Relaxed point defects in CdGeN2 (Pna21)

Each is one defect in a periodic cell, named by the atoms that it adds and removes. Nearby atoms may have rearranged, and its site needn't be the most stable one. Unless it was free, the lattice is the bulk crystal's, which may come from another functional.

Ge in place of one N atom (Cd16Ge17N31, charge +4, atomic moments summing to 0.7 μB), loosely relaxed in r2SCAN:
64
Lattice="-5.6129 -6.8921 5.4257 5.6129 -6.8921 5.4257 -5.6129 6.8921 5.4257" pbc="T T T"
N 0.655 -2.33 2.271
N -2.085 -1.015 2.256
Ge -0.296 -0.817 2.801
N -3.094 -2.813 4.544
N -0.243 -0.626 4.686
N 2.188 -5.854 4.925
N -0.649 -4.552 4.914
N -3.483 1.065 4.916
N -3.641 -5.823 5.087
Ge -2.41 -4.309 5.335
Cd 0.487 -2.649 5.32
Cd -2.403 -0.831 5.331
Ge 0.382 -6.041 5.403
Ge 3.206 -4.379 5.432
Cd -5.163 -2.5 5.356
Ge -5.271 0.873 5.41
Ge -2.518 2.548 5.455
Cd -5.161 4.298 5.459
Ge -4.753 -5.228 6.629
N 0.246 -6.222 7.247
N -2.883 -4.272 7.187
N 3.122 -4.124 7.273
N -5.394 0.647 7.257
N -2.631 2.728 7.305
N 0.609 -2.515 7.545
N -2.245 -1.211 7.526
N 0.72 -9.175 7.633
N -2.142 -8.038 7.605
N -5.049 -2.366 7.624
N -7.821 -1.142 7.689
Ge -0.484 -1.126 8.023
Ge 2.503 -9.419 8.139
Ge -0.35 -7.733 8.109
Cd 2.337 -6.043 8.104
Cd -0.489 -4.362 8.118
Ge -3.274 -2.639 8.106
Ge -6.016 -0.855 8.137
Cd -3.28 0.747 8.113
Cd -5.999 2.611 8.099
Ge -3.177 -9.508 8.153
Cd -6.23 -4.09 8.441
Cd -2.992 -6.227 8.463
N -0.341 -0.794 9.848
N -3.087 -2.801 9.944
N -3.009 -9.756 9.985
N -0.325 -7.506 9.954
N -8.708 -2.833 9.978
N -5.94 -0.627 9.977
N -0.651 -4.505 10.339
N -0.516 -11.53 10.498
N -3.424 -5.822 10.568
N -6.261 -4.5 10.59
Cd -5.12 -2.487 10.822
Cd -8.019 -0.879 10.804
Cd -2.326 -7.874 10.886
Ge -2.416 -4.253 10.859
Cd -2.337 -0.861 10.864
Ge -5.233 -6.006 10.974
N -2.5 -4.036 12.707
N -5.362 -6.29 12.955
Cd -3.001 -6.054 13.249
Cd -6.134 -4.036 13.255
Ge -3.234 -9.536 13.556
Ge -5.283 -6.037 15.003

Ge in place of one Cd atom (Cd15Ge17N32, charge +2), loosely relaxed in r2SCAN:
64
Lattice="-5.6129 -6.8921 5.4257 5.6129 -6.8921 5.4257 -5.6129 6.8921 5.4257" pbc="T T T"
N 0.625 -2.346 2.227
N -2.171 -1.068 2.165
Ge -0.382 -0.831 2.678
N -3.088 -2.799 4.468
N -0.313 -0.529 4.526
N -3.448 -5.815 4.906
N 2.169 -5.818 4.884
N -0.648 -4.614 4.883
N -3.374 1.135 4.933
Cd 0.416 -2.572 5.331
Ge 0.406 -6.07 5.41
Ge -5.247 -6.02 5.38
Ge -2.44 -4.316 5.369
Ge 3.166 -4.302 5.386
Cd -5.17 -2.606 5.353
Cd -2.378 -0.859 5.39
Ge -5.202 0.878 5.373
Ge -2.411 2.682 5.414
Cd -5.169 4.314 5.397
N -5.349 -6.223 7.233
N 0.291 -6.228 7.244
N -2.534 -4.074 7.237
N 3.069 -4.088 7.24
N -5.338 0.613 7.239
N 0.662 -9.238 7.307
N -2.526 2.838 7.255
N -2.168 -7.959 7.607
N -4.99 -2.401 7.587
N 0.635 -2.344 7.578
N -7.77 -1.066 7.644
N -2.186 -1.089 7.664
Ge 2.471 -9.477 8.037
Ge -0.379 -7.735 8.043
Ge -3.188 -9.446 8.121
Cd -3.25 -6.03 8.066
Cd 2.38 -6.03 8.109
Cd -6.075 -4.304 8.067
Cd -0.429 -4.273 8.06
Ge -3.218 -2.579 8.083
Ge -5.973 -0.918 8.087
Ge -0.373 -0.855 8.088
Cd -3.237 0.877 8.062
Cd -6.028 2.582 8.077
N -0.192 -7.546 9.892
N -8.702 -2.759 9.941
N -0.265 -0.648 9.941
N -3.086 -9.668 9.969
N -3.313 -2.813 10.034
N -5.744 -0.902 10.039
N -0.647 -11.411 10.318
N -3.411 -5.827 10.321
N -0.642 -4.507 10.316
N -6.09 -4.229 10.423
Cd -2.306 -7.748 10.799
Ge -5.192 -5.962 10.828
Ge -2.427 -4.342 10.834
Ge -5.067 -2.574 10.79
Cd -7.995 -0.834 10.79
Cd -2.33 -0.821 10.777
N -5.368 -6.209 12.659
N -2.519 -4.118 12.664
Ge -3.192 -9.462 13.511
Cd -3.262 -6.045 13.516
Cd -6.062 -4.277 13.526

One Cd vacancy (Cd39Ge40N80, charge -2), relaxed in r2SCAN:
159
Lattice="0 13.7843 0 5.6129 6.8921 -10.8515 -11.2259 6.8921 -5.4257" pbc="T T T"
N -2.544 16.586 -14.468
N -5.348 21.331 -14.465
N -2.533 23.477 -14.46
N -5.363 14.452 -14.436
N -2.175 12.714 -14.075
N -4.961 18.331 -14.112
N -2.176 19.606 -14.097
N -4.977 25.2 -14.079
Ge -3.179 11.206 -13.595
Ge -5.985 12.921 -13.586
Ge -0.375 12.92 -13.593
Cd -3.261 14.653 -13.598
Cd -0.477 16.387 -13.572
Ge -3.185 18.097 -13.57
Ge -5.962 19.811 -13.55
Ge -0.394 19.825 -13.58
Cd -3.257 21.526 -13.603
Cd -6.051 23.261 -13.59
Cd -0.444 23.275 -13.611
Cd -6.011 16.454 -13.495
N -2.971 17.882 -11.78
N -5.857 20.066 -11.751
N -3.06 10.997 -11.741
N 2.538 10.983 -11.743
N -5.869 13.104 -11.737
N -0.263 13.124 -11.738
N 2.51 17.876 -11.723
N -0.31 20.039 -11.728
N -0.629 9.266 -11.359
N -3.454 14.855 -11.357
N 2.175 14.854 -11.354
N -6.278 16.096 -11.353
N -3.437 21.78 -11.362
N 2.165 21.755 -11.358
N -0.646 16.122 -11.336
N -6.244 23.076 -11.344
Ge -2.428 9.481 -10.876
Ge 3.184 9.472 -10.87
Cd -5.157 11.189 -10.883
Cd 0.447 11.188 -10.888
Cd -7.972 12.938 -10.908
Cd 3.256 12.924 -10.874
Cd -2.37 12.951 -10.89
Ge 0.373 14.64 -10.867
Ge -5.263 14.656 -10.883
Ge -8.022 16.352 -10.884
Ge -2.479 16.391 -10.884
Ge 3.17 16.364 -10.869
Cd 0.381 18.08 -10.9
Cd -7.835 19.727 -10.885
Cd -2.5 19.785 -10.883
Cd 3.233 19.824 -10.883
Ge -5.244 21.537 -10.892
Ge 0.361 21.536 -10.875
Ge -8.045 23.249 -10.878
N 0.28 7.541 -9.019
N -8.164 9.689 -9.025
N -2.529 9.7 -9.019
N 3.099 9.691 -9.023
N -5.34 14.42 -9.023
N 0.291 14.418 -9.011
N -8.181 16.577 -9.028
N -2.525 16.59 -9.022
N 3.072 16.575 -9.016
N -5.35 21.34 -9.028
N -7.787 12.703 -8.657
N 0.63 18.31 -8.651
N 3.44 5.808 -8.644
N -4.977 11.414 -8.634
N 0.638 11.41 -8.647
N -2.168 12.708 -8.639
N 3.457 12.692 -8.646
N -4.966 18.323 -8.581
N -7.781 19.593 -8.631
N -2.173 19.609 -8.639
Cd -6.023 16.441 -8.324
Cd -3.261 7.744 -8.189
Cd 2.384 7.755 -8.169
Cd -6.063 9.483 -8.183
Cd -0.437 9.484 -8.171
Ge -8.799 11.205 -8.172
Ge -3.18 11.207 -8.155
Ge 2.443 11.197 -8.159
Ge -5.989 12.922 -8.163
Ge -0.368 12.912 -8.155
Cd -8.858 14.637 -8.19
Cd 2.39 14.612 -8.152
Cd -3.254 14.653 -8.191
Cd -0.45 16.372 -8.187
Ge -8.792 18.094 -8.164
Ge -3.202 18.102 -8.175
Ge 2.425 18.092 -8.163
Ge -5.962 19.797 -8.183
Ge -0.382 19.813 -8.167
Cd -8.85 21.512 -8.19
N -0.283 6.243 -6.311
N -5.901 6.273 -6.307
N -8.699 10.988 -6.324
N -3.083 10.992 -6.301
N 2.511 10.96 -6.314
N -5.887 13.139 -6.311
N -0.271 13.128 -6.302
N -8.701 17.876 -6.309
N -3.04 17.87 -6.306
N 2.522 17.87 -6.312
N -6.25 16.153 -5.983
N -9.067 7.973 -5.941
N -3.451 7.98 -5.93
N 2.149 7.961 -5.931
N -6.252 9.275 -5.934
N -0.647 9.259 -5.927
N 2.205 14.823 -5.911
N -9.06 14.869 -5.949
N -3.44 14.86 -5.933
N -0.619 16.131 -5.931
Cd 0.432 4.294 -5.477
Cd -2.38 6.041 -5.478
Ge 0.364 7.754 -5.451
Ge -8.055 9.477 -5.458
Cd -10.791 11.193 -5.462
Cd -5.183 11.199 -5.455
Cd 0.456 11.185 -5.455
Cd -7.988 12.933 -5.47
Cd -2.365 12.937 -5.458
Ge -10.855 14.654 -5.455
Ge -5.249 14.664 -5.465
Ge -8.034 16.364 -5.466
Cd -10.788 18.082 -5.464
Cd -5.166 18.084 -5.526
Cd -7.979 19.827 -5.475
Ge -10.86 7.763 -5.435
Ge -5.252 7.769 -5.444
Ge -2.441 9.477 -5.443
Ge 0.403 14.634 -5.448
Ge -2.42 16.359 -5.45
N 0.256 7.541 -3.598
N -5.35 7.552 -3.588
N -2.546 9.696 -3.59
N -5.346 14.439 -3.605
N 0.267 14.426 -3.595
N -2.532 16.579 -3.595
N -4.979 4.527 -3.245
N 0.627 4.529 -3.231
N -2.181 5.816 -3.227
N -4.992 11.424 -3.21
N 0.626 11.42 -3.209
N -2.181 12.705 -3.209
Cd -0.436 2.591 -2.757
Cd -0.444 9.489 -2.753
Ge -3.185 4.31 -2.745
Ge -0.384 6.03 -2.741
Cd -3.258 7.745 -2.746
Ge -3.197 11.206 -2.724
Ge -0.381 12.921 -2.726
Cd -3.261 14.639 -2.749
N -0.276 6.251 -0.894
N -0.284 13.141 -0.874
N -0.639 2.365 -0.522
N -0.647 9.265 -0.513
